Relaxed structures from a DFT study of gaseous SnPhCl3; name: trichloro(phenyl)tin

They can include metastable forms and fragments. An ion may have rearranged or come apart. Learned potentials proposed many of the starting structures.

The neutral form of SnPhCl3 (6 C, 3 Cl, 5 H and 1 Sn atoms, singlet), relaxed in ωB97X-D3(BJ):
15
pbc="F F F"
Sn -2.394 0.264 0.832
C 0.57 -0.363 1.035
C 1.882 -0.503 0.578
C 2.189 -0.233 -0.758
C 1.187 0.176 -1.642
C -0.126 0.317 -1.192
C -0.433 0.049 0.149
H 0.332 -0.585 2.08
H 2.667 -0.826 1.267
H 3.217 -0.345 -1.114
H 1.429 0.382 -2.688
H -0.909 0.627 -1.891
Cl -2.932 2.396 1.495
Cl -2.767 -1.083 2.654
Cl -3.913 -0.275 -0.803

The cation of SnPhCl3 (6 C, 3 Cl, 5 H and 1 Sn atoms, charge +1, doublet), relaxed in ωB97X-D3(BJ):
15
pbc="F F F"
Sn -1.258 2.351 -0.169
C -0.042 -0.307 -1.177
C 0.643 -1.579 -1.079
C 1.116 -2.069 0.159
C 0.91 -1.308 1.285
C 0.223 -0.04 1.183
C -0.25 0.466 -0.055
H -0.392 0.02 -2.162
H 0.796 -2.166 -1.992
H 1.631 -3.031 0.209
H 1.255 -1.645 2.267
H 0.066 0.532 2.106
Cl -2.083 2.482 -2.281
Cl 0.254 3.983 0.274
Cl -2.868 2.312 1.432

The anion of SnPhCl3 (6 C, 3 Cl, 5 H and 1 Sn atoms, charge -1, doublet), relaxed in ωB97X-D3(BJ):
15
pbc="F F F"
Sn -2.587 0.027 0.836
C 0.495 -0.423 1.038
C 1.823 -0.474 0.601
C 2.135 -0.186 -0.731
C 1.112 0.15 -1.621
C -0.215 0.199 -1.181
C -0.538 -0.084 0.154
H 0.257 -0.652 2.081
H 2.619 -0.74 1.305
H 3.174 -0.225 -1.074
H 1.347 0.375 -2.667
H -1.012 0.459 -1.884
Cl -2.733 2.335 1.447
Cl -2.21 -0.942 3.133
Cl -3.669 0.18 -1.436

The neutral form of SnPhCl2 (6 C, 2 Cl, 5 H and 1 Sn atoms, doublet), relaxed in ωB97X-D3(BJ):
14
pbc="F F F"
Sn -1.186 1.977 1.691
C 0.004 0.833 -0.903
C 0.653 -0.101 -1.714
C 1.12 -1.297 -1.164
C 0.939 -1.566 0.194
C 0.291 -0.637 1.01
C -0.182 0.56 0.457
H -0.372 1.764 -1.34
H 0.792 0.106 -2.779
H 1.629 -2.027 -1.801
H 1.302 -2.506 0.621
H 0.14 -0.857 2.072
Cl -2.335 0.752 3.311
Cl -2.794 2.998 0.343

The cation of SnPhCl2 (6 C, 2 Cl, 5 H and 1 Sn atoms, charge +1, singlet), relaxed in ωB97X-D3(BJ):
14
pbc="F F F"
Sn -1.255 2.132 1.064
C 0.214 0.604 -1.053
C 0.859 -0.506 -1.592
C 0.986 -1.677 -0.838
C 0.473 -1.759 0.461
C -0.176 -0.662 1.024
C -0.297 0.509 0.255
H 0.115 1.522 -1.641
H 1.266 -0.457 -2.605
H 1.495 -2.542 -1.27
H 0.579 -2.68 1.039
H -0.578 -0.724 2.04
Cl -1.545 4.075 -0.007
Cl -2.133 2.165 3.122

The anion of SnPhCl2 (6 C, 2 Cl, 5 H and 1 Sn atoms, charge -1, singlet), relaxed in ωB97X-D3(BJ):
14
pbc="F F F"
Sn -0.628 -2.804 0.929
C 0.948 -0.7 -0.79
C 1.343 0.542 -1.307
C 0.722 1.708 -0.858
C -0.291 1.621 0.106
C -0.673 0.377 0.613
C -0.063 -0.81 0.175
H 1.449 -1.607 -1.155
H 2.136 0.598 -2.062
H 1.023 2.683 -1.257
H -0.784 2.533 0.462
H -1.464 0.321 1.369
Cl -3.029 -2.421 0.501
Cl -0.689 -2.042 3.276
